Relaxed point defects in CaY2Co2Si3O12 (I41/acd)

Each is one defect in a periodic cell, named by the atoms that it adds and removes. Nearby atoms may have rearranged, and its site needn't be the most stable one. Unless it was free, the lattice is the bulk crystal's, which may come from another functional.

One O vacancy (Ca4Co8O47Si12Y8), relaxed in r2SCANh:
79
Lattice="6.0268 6.0268 -6.0383 12.0537 12.0537 0 0 -12.0537 12.0767" pbc="T T T"
O 10.977 9.75 -3.518
Y 7.508 6.002 -3.029
Co 9.045 9.041 -3.031
Si 13.573 12.06 -3.008
O 14.633 13.143 -2.354
O 5.559 5.461 -2.004
O 12.529 11.467 -1.902
Ca 6.021 3.026 -1.523
Ca 12.07 9.073 -1.521
O 3.633 3.504 -1.105
O 9.642 8.563 -1.108
O 14.454 9.536 -1.105
O 7.965 6.455 -0.674
O 16.126 11.643 -0.651
Y 3.005 1.563 -0.004
Y 9.037 4.481 -0.001
Co 12.054 6.051 -0.019
Si 9.038 7.512 -0.01
Si 15.051 10.58 -0.001
O 5.323 1.941 0.475
O 6.726 4.102 0.467
O 12.756 7.97 0.471
O 11.363 10.133 0.488
O 10.114 6.456 0.65
O 1.915 -0.419 0.671
O 15.672 9.531 1.089
Si 6.028 3.021 1.495
Si 12.06 9.04 1.503
O 5.556 -0.61 1.913
O 12.534 5.437 1.911
O 3.448 1.083 2.346
O 8.611 4.962 2.363
O 14.647 7.106 2.35
O 1.092 -2.324 2.526
O 7.113 2.325 2.513
O 10.975 8.341 2.52
Si 4.509 0.009 3.006
Y 7.517 0.005 3.016
Co 9.046 3.015 3.007
Y 10.582 6.045 3.017
Si 13.587 6.038 3.011
Co 15.074 9.039 3.011
O 7.108 -2.325 3.522
O 10.974 3.735 3.498
O 16.998 8.337 3.509
O 9.478 1.081 3.623
O 3.444 -1.066 3.664
O 14.639 4.954 3.667
O 5.551 0.624 4.102
O 12.536 6.643 4.109
Si 6.018 -3.017 4.537
Si 12.045 3.005 4.509
O 2.414 -3.492 4.938
O 7.973 -0.411 5.368
O 16.156 6.45 5.391
O 5.322 -1.915 5.54
O 11.348 1.937 5.543
O 12.762 4.081 5.526
O 6.69 -4.096 5.595
Si 3.02 -4.54 6.035
Si 9.052 -1.467 6.021
Y 9.056 1.557 6.005
Y 15.053 4.475 6.038
Co 12.051 6.03 6.03
Co 5.965 -5.992 6.198
O 1.933 -5.591 6.679
O 10.129 -0.415 6.679
O 3.654 -3.497 7.125
O 8.434 -2.509 7.124
O 14.453 2.527 7.128
Ca 6.053 -2.916 7.537
Ca 12.059 3.013 7.546
O 12.535 0.609 7.955
O 3.417 -7.109 8.361
Si 4.554 -5.978 8.891
Co 3.015 -9.027 9.05
Y 10.602 0.003 9.061
O 7.067 -3.749 9.496
Co 6.024 -6.023 12.042
